Relaxed point defects in Y4C5 (Pbam)

Each is one defect in a periodic cell, named by the atoms that it adds and removes. Nearby atoms may have rearranged, and its site needn't be the most stable one. Unless it was free, the lattice is the bulk crystal's, which may come from another functional.

Be in place of one C atom (BeC39Y32), relaxed in r2SCAN:
72
Lattice="-6.5918 0 7.3465 0 0 -14.6931 0 -11.9634 0" pbc="T T T"
Y -1.566 -11.48 -12.855
C -0.903 -9.184 -12.855
C -0.854 -7.865 -12.855
Y -2.614 -8.354 -11.001
Y -0.655 -2.327 -11.038
Y -1.547 -11.449 -9.18
C -3.79 -10.071 -9.167
C -0.882 -9.122 -9.184
C -4.255 -8.833 -9.158
C -0.784 -7.797 -9.197
Y -1.738 -5.464 -9.206
C -2.4 -3.138 -9.19
C -2.522 -1.821 -9.196
Y -4.919 -0.513 -9.19
Y -4.968 -6.496 -9.137
C -6.49 -11.938 -7.339
Y -5.895 -9.616 -7.346
Y -2.567 -8.322 -7.346
C -3.375 -5.959 -7.334
Y -3.997 -3.591 -7.316
Y -0.693 -2.326 -7.35
Y -1.525 -11.447 -5.509
C -3.695 -10.101 -5.509
C -0.858 -9.115 -5.509
C -4.239 -8.898 -5.509
C -0.786 -7.789 -5.509
Y -4.92 -6.607 -5.509
Y -1.743 -5.465 -5.509
Be -6.267 -4.174 -5.509
C -2.362 -3.128 -5.509
C -5.537 -2.768 -5.509
C -2.444 -1.807 -5.509
Y -4.894 -0.505 -5.509
C -6.49 -11.938 -3.678
Y -5.895 -9.616 -3.671
Y -2.566 -8.322 -3.671
C -3.375 -5.959 -3.683
Y -3.997 -3.591 -3.702
Y -0.693 -2.326 -3.668
C -3.79 -10.071 -1.85
C -4.255 -8.833 -1.859
Y -4.968 -6.496 -1.88
Y -1.547 -11.449 -1.837
C -0.882 -9.122 -1.833
C -0.784 -7.797 -1.821
Y -1.738 -5.464 -1.811
C -6.063 -4.072 -1.813
C -2.399 -3.138 -1.828
C -5.626 -2.826 -1.82
C -2.522 -1.821 -1.821
Y -4.919 -0.513 -1.827
C -6.483 -11.938 -0.008
Y -5.884 -9.62 -0.007
Y -2.614 -8.355 -0.017
C -3.449 -5.994 -0.023
Y -4 -3.63 0.006
Y -0.655 -2.327 0.02
C -3.759 -10.094 1.838
C -4.257 -8.868 1.838
Y -5.007 -6.541 1.838
Y -1.898 -5.61 1.838
C -6.077 -4.097 1.838
C -2.336 -3.21 1.838
C -5.646 -2.846 1.838
C -2.558 -1.893 1.838
Y -4.922 -0.541 1.838
C -6.483 -11.938 3.684
Y -5.884 -9.62 3.682
C -3.448 -5.994 3.699
Y -4.001 -3.63 3.669
C -6.063 -4.072 5.489
C -5.626 -2.826 5.495
